Relaxed surfaces of N (P42/mnm)

Miller indices refer to the conventional cell with roughly a = 4.1 Å, c = 5.3 Å. A slab's termination, or an adsorbate's site, needn't be the most stable one. Unless it was free, the lattice is the bulk crystal's, which may come from another functional.

A (001) slab (N12), relaxed in r2SCAN+rVV10:
12
Lattice="3.9625 0 0 0 3.9625 0 0 0 25.7454" pbc="T T F"
N 0.387 0.387 6.46
N 3.576 3.576 6.46
N 2.368 1.595 9.025
N 1.595 2.368 9.025
N 0.387 0.387 11.59
N 3.576 3.576 11.59
N 2.368 1.595 14.155
N 1.595 2.368 14.155
N 0.387 0.387 16.72
N 3.576 3.576 16.72
N 2.368 1.595 19.285
N 1.595 2.368 19.285

A (001) slab (N24), relaxed in r2SCAN+rVV10:
24
Lattice="3.9625 0 0 0 7.9251 0 0 0 28.3105" pbc="T T F"
N 0.319 3.518 6.333
N 3.644 4.407 6.333
N 1.577 1.586 8.967
N 2.346 2.363 8.972
N 1.617 5.562 8.972
N 2.386 6.34 8.967
N 3.576 0.387 11.573
N 0.387 3.576 11.566
N 3.576 4.349 11.566
N 0.386 7.538 11.573
N 1.595 1.595 14.157
N 2.368 2.368 14.154
N 1.595 5.557 14.154
N 2.368 6.33 14.157
N 3.576 0.386 16.744
N 0.386 3.576 16.737
N 3.576 4.35 16.737
N 0.387 7.539 16.744
N 1.617 1.6 19.339
N 2.386 2.377 19.344
N 1.577 5.548 19.344
N 2.346 6.325 19.339
N 3.644 0.444 21.977
N 0.319 7.481 21.977

A (101) slab (N20), relaxed in r2SCAN+rVV10:
20
Lattice="3.9625 0 0 0 6.4823 0 0 0 26.0758" pbc="T T F"
N 2.291 1.119 6.304
N 3.653 4.36 6.304
N 1.597 0.652 7.007
N 0.384 3.893 7.007
N 3.576 1.888 9.551
N 2.367 5.129 9.551
N 0.375 1.425 10.185
N 1.606 4.667 10.185
N 2.363 2.692 12.725
N 3.581 5.933 12.725
N 1.6 2.222 13.351
N 0.382 5.463 13.351
N 2.356 0.247 15.891
N 3.587 3.488 15.891
N 0.386 3.026 16.525
N 1.595 6.267 16.525
N 3.578 1.02 19.069
N 2.366 4.261 19.069
N 0.31 0.553 19.772
N 1.671 3.794 19.772

A (102) slab (N28), relaxed in r2SCAN+rVV10:
28
Lattice="3.9625 0 0 0 9.4406 0 0 0 27.3366" pbc="T T F"
N 2.13 0.139 6.4
N 1.42 8.821 6.741
N 3.669 3.218 7.313
N 0.391 2.611 7.914
N 2.412 6.213 8.508
N 1.652 5.616 9.019
N 3.579 9.263 9.594
N 0.38 8.661 10.093
N 2.401 2.871 10.716
N 1.642 2.232 11.174
N 3.617 5.923 11.818
N 0.414 5.276 12.266
N 2.397 8.961 12.899
N 1.634 8.324 13.355
N 3.615 2.558 13.982
N 0.415 1.921 14.438
N 2.395 5.605 15.071
N 1.636 4.959 15.518
N 3.623 8.65 16.162
N 0.42 8.011 16.62
N 2.362 2.221 17.244
N 1.597 1.619 17.743
N 3.633 5.266 18.318
N 0.431 4.669 18.828
N 2.372 8.27 19.423
N 1.688 7.664 20.023
N 3.402 2.061 20.596
N 0.149 1.302 20.936

A (103) slab (N28), relaxed in r2SCAN+rVV10:
28
Lattice="3.9625 0 0 0 12.9474 0 0 0 22.6469" pbc="T T F"
N 2.056 3.326 6.329
N 3.888 9.8 6.329
N 1.366 2.536 6.64
N 0.615 9.01 6.64
N 3.54 6.073 7.86
N 2.404 12.547 7.86
N 0.306 5.44 8.374
N 1.675 11.914 8.374
N 3.486 2.4 9.498
N 2.458 8.874 9.498
N 0.288 1.74 9.916
N 1.693 8.213 9.916
N 2.362 5.232 11.177
N 3.582 11.706 11.177
N 1.6 4.505 11.47
N 0.381 10.978 11.47
N 2.269 1.523 12.731
N 3.675 7.997 12.731
N 1.505 0.863 13.149
N 0.476 7.336 13.149
N 3.656 4.296 14.273
N 2.287 10.77 14.273
N 0.422 3.663 14.787
N 1.559 10.137 14.787
N 3.348 0.726 16.007
N 2.596 7.2 16.007
N 1.907 6.41 16.317
N 0.074 12.884 16.317

A (210) slab (N28), relaxed in r2SCAN+rVV10 with the first 10 atoms held:
28
Lattice="5.1302 0 0 0 8.8605 0 0 0 25.1302" pbc="T T F"
N 2.565 1.405 10.35
N 0 3.717 10.545
N 0 3.371 11.582
N 2.565 5.684 11.776
N 2.565 6.721 12.122
N 0 0.173 12.317
N 0 8.688 13.354
N 2.565 2.14 13.548
N 2.565 3.177 13.894
N 0 5.489 14.089
N 2.565 7.352 6.257
N 2.565 8.34 6.724
N 0 1.814 6.956
N 0 1.531 8.012
N 2.565 3.896 8.113
N 2.565 4.9 8.545
N 0 7.137 8.732
N 0 6.928 9.805
N 2.565 0.369 9.999
N 0 5.201 15.143
N 2.565 7.515 15.326
N 2.565 8.523 15.75
N 0 1.985 15.878
N 0 1.822 16.96
N 2.565 4.083 17.153
N 2.565 5.08 17.601
N 0 7.431 17.702
N 0 7.278 18.785

A (201) slab (N28), relaxed in r2SCAN+rVV10:
28
Lattice="3.9625 0 0 0 10.9989 0 0 0 25.6547" pbc="T T F"
N 2.282 1.946 6.337
N 1.602 1.557 7.101
N 3.623 9.683 7.24
N 0.362 9.42 8.036
N 2.29 6.518 8.143
N 1.594 6.312 8.961
N 3.652 3.472 9.199
N 0.424 3.186 9.956
N 2.379 0.346 10.123
N 1.613 0.084 10.858
N 3.566 8.224 11.04
N 0.369 8.015 11.793
N 2.376 5.146 11.986
N 1.606 4.929 12.731
N 3.587 2.039 12.924
N 0.394 1.822 13.669
N 2.35 9.952 13.862
N 1.585 9.743 14.615
N 3.595 6.884 14.797
N 0.398 6.622 15.532
N 2.406 3.781 15.699
N 1.671 3.495 16.456
N 3.575 0.656 16.693
N 0.308 0.449 17.511
N 2.343 8.546 17.619
N 1.641 8.284 18.415
N 3.584 5.41 18.554
N 0.3 5.021 19.317

A (112) slab (N28), relaxed in r2SCAN+rVV10:
28
Lattice="5.6039 0 0 0 7.5975 0 0 0 25.0102" pbc="T T F"
N 0 3.79 6.309
N 0.547 7.309 6.667
N 5.057 7.309 6.667
N 0 3.129 7.179
N 2.802 1.801 8.295
N 2.255 5.232 8.666
N 3.349 5.232 8.666
N 2.802 1.039 9.079
N 0 7.341 10.173
N 0.547 3.155 10.61
N 5.057 3.155 10.61
N 0 6.58 10.959
N 2.802 5.246 12.116
N 2.255 1.063 12.505
N 3.349 1.063 12.505
N 2.802 4.477 12.894
N 0 3.143 14.052
N 0.547 6.568 14.4
N 5.057 6.568 14.4
N 0 2.382 14.837
N 2.802 1.086 15.931
N 2.255 4.491 16.344
N 3.349 4.491 16.344
N 2.802 0.324 16.715
N 0 6.594 17.831
N 0.547 2.414 18.344
N 5.057 2.414 18.344
N 0 5.933 18.701

A (113) slab (N64), relaxed in r2SCAN+rVV10:
64
Lattice="5.6039 0 0 0 19.6953 0 0 0 24.5974" pbc="T T F"
N 0.547 18.743 6.304
N 5.057 18.743 6.304
N 0 3.117 6.712
N 2.802 12.845 6.787
N 0 2.303 7.442
N 2.802 12.012 7.495
N 0.547 6.5 7.744
N 5.057 6.5 7.744
N 2.255 16.232 7.805
N 3.349 16.232 7.805
N 0 10.453 8.201
N 2.802 0.783 8.315
N 2.802 19.543 8.88
N 0 9.719 9.011
N 2.255 4.085 9.313
N 3.349 4.085 9.313
N 0.547 13.81 9.351
N 5.057 13.81 9.351
N 2.802 8.195 9.74
N 0 18.067 9.744
N 0 17.138 10.321
N 2.802 7.336 10.416
N 0.547 1.671 10.81
N 5.057 1.671 10.81
N 2.255 11.437 10.886
N 3.349 11.437 10.886
N 0 5.795 11.206
N 2.802 15.655 11.226
N 2.802 14.748 11.837
N 0 4.936 11.881
N 2.255 18.953 12.238
N 3.349 18.953 12.238
N 0.547 9.041 12.36
N 5.057 9.041 12.36
N 2.802 3.363 12.716
N 0 13.245 12.761
N 2.802 2.503 13.392
N 0 12.339 13.372
N 0.547 16.556 13.712
N 5.057 16.556 13.712
N 2.255 6.628 13.788
N 3.349 6.628 13.788
N 0 0.963 14.181
N 2.802 10.856 14.277
N 0 0.104 14.857
N 2.802 9.927 14.854
N 2.255 14.184 15.246
N 3.349 14.184 15.246
N 0.547 4.214 15.284
N 5.057 4.214 15.284
N 2.802 18.275 15.586
N 0 8.451 15.718
N 0 7.515 16.282
N 2.802 17.541 16.396
N 0.547 11.762 16.792
N 5.057 11.762 16.792
N 2.255 1.798 16.853
N 3.349 1.798 16.853
N 0 15.982 17.102
N 2.802 5.996 17.155
N 0 15.149 17.81
N 2.802 5.182 17.885
N 2.255 9.251 18.293
N 3.349 9.251 18.293

A (110) slab (N24), relaxed in r2SCAN+rVV10:
24
Lattice="5.1302 0 0 0 5.6039 0 0 0 28.0231" pbc="T T F"
N 0 0 6.421
N 2.565 2.255 6.91
N 2.565 3.349 6.91
N 0 0 7.514
N 0 2.802 9.245
N 2.565 0.547 9.774
N 2.565 5.057 9.774
N 0 2.802 10.338
N 0 0 12.057
N 2.565 2.255 12.601
N 2.565 3.349 12.601
N 0 0 13.15
N 0 2.802 14.873
N 2.565 0.547 15.422
N 2.565 5.057 15.422
N 0 2.802 15.966
N 0 0 17.685
N 2.565 2.255 18.249
N 2.565 3.349 18.249
N 0 0 18.778
N 0 2.802 20.509
N 2.565 0.547 21.113
N 2.565 5.057 21.113
N 0 2.802 21.602

A (100) slab (N16), relaxed in r2SCAN+rVV10:
16
Lattice="3.9625 0 0 0 5.1302 0 0 0 27.562" pbc="T T F"
N 3.682 0 6.294
N 0.405 0 7.146
N 2.321 2.565 8.376
N 1.594 2.565 9.193
N 3.562 0 10.393
N 0.361 0 11.178
N 2.347 2.565 12.404
N 1.578 2.565 13.181
N 3.559 0 14.381
N 0.366 0 15.158
N 2.342 2.565 16.384
N 1.581 2.565 17.169
N 3.575 0 18.369
N 0.339 0 19.186
N 2.386 2.565 20.416
N 1.701 2.565 21.268

A (211) slab (N28), relaxed in r2SCAN+rVV10:
28
Lattice="6.4823 0 0 -1.6378 7.4189 0 0 0 23.9503" pbc="T T F"
N 2.462 6.789 6.348
N 2.86 2.643 6.621
N 3.418 3.501 7.004
N 2.105 6.741 7.38
N 0.119 4.167 8.087
N 0.525 0.057 8.314
N 0.992 0.923 8.79
N -0.261 4.172 9.112
N 4.231 1.625 9.781
N 2.981 4.834 10.082
N 3.469 5.746 10.439
N 3.827 1.518 10.792
N 0.215 6.421 11.478
N 0.554 2.187 11.823
N 1.084 3.093 12.127
N -0.215 6.278 12.473
N 4.293 3.762 13.159
N 3.013 6.953 13.512
N 5.139 0.446 13.869
N 3.889 3.655 14.169
N 1.899 1.108 14.838
N 0.645 4.357 15.16
N 1.113 5.223 15.636
N 1.519 1.113 15.864
N 4.378 5.958 16.57
N 4.702 1.779 16.946
N 5.261 2.637 17.329
N 4.02 5.91 17.602

A (111) slab (N24), relaxed in r2SCAN+rVV10 with the first 8 atoms held:
24
Lattice="5.6039 0 0 2.8019 5.8455 0 0 0 26.9247" pbc="T T F"
N 2.255 4.067 11.378
N 3.349 4.067 11.378
N 2.802 0.735 12.128
N 2.802 0.211 13.087
N 5.057 2.724 13.837
N 6.151 2.724 13.837
N 2.802 5.238 14.587
N 2.802 4.714 15.547
N 0.547 0.889 6.329
N 5.057 0.889 6.329
N 2.802 3.375 7.194
N 2.802 2.884 8.171
N 5.057 5.399 8.888
N 6.151 5.399 8.888
N 5.604 2.045 9.649
N 5.604 1.555 10.626
N 2.255 1.366 16.308
N 3.349 1.366 16.308
N 5.604 3.875 17.04
N 5.604 3.403 18.026
N 0.547 0.044 18.836
N 5.057 0.044 18.836
N 2.802 2.555 19.522
N 2.802 2.228 20.565

A (210) slab (N56), relaxed in r2SCAN+rVV10 with the first 24 atoms held:
56
Lattice="8.8605 0 0 0 10.2603 0 0 0 26.362" pbc="T T F"
N 8.688 0 11.041
N 8.688 5.13 11.041
N 2.14 2.565 11.236
N 2.14 7.695 11.236
N 3.177 2.565 11.582
N 3.177 7.695 11.582
N 5.489 0 11.776
N 5.489 5.13 11.776
N 5.143 0 12.814
N 5.143 5.13 12.814
N 7.456 2.565 13.008
N 7.456 7.695 13.008
N 8.493 2.565 13.354
N 8.493 7.695 13.354
N 1.945 0 13.548
N 1.945 5.13 13.548
N 1.599 0 14.586
N 1.599 5.13 14.586
N 3.912 2.565 14.78
N 3.912 7.695 14.78
N 4.949 2.565 15.126
N 4.949 7.695 15.126
N 7.261 0 15.321
N 7.261 5.13 15.321
N 7.213 0 6.421
N 6.837 0 7.447
N 0.246 2.714 7.518
N 0.246 7.547 7.518
N 1.231 2.535 7.959
N 1.231 7.726 7.959
N 3.559 0 8.165
N 3.487 5.13 8.171
N 3.365 0 9.241
N 3.272 5.13 9.243
N 5.664 2.619 9.359
N 5.664 7.642 9.359
N 6.666 2.554 9.791
N 6.666 7.707 9.791
N 0.126 0 9.99
N 0.044 5.13 9.97
N 7.045 0 16.392
N 6.963 5.13 16.372
N 0.422 2.576 16.571
N 0.422 7.684 16.571
N 1.424 2.511 17.003
N 1.424 7.749 17.003
N 3.817 0 17.119
N 3.723 5.13 17.121
N 3.602 0 18.191
N 3.529 5.13 18.197
N 5.858 2.595 18.403
N 5.858 7.665 18.403
N 6.842 2.417 18.844
N 6.842 7.844 18.844
N 0.252 5.13 18.915
N 8.736 5.13 19.941
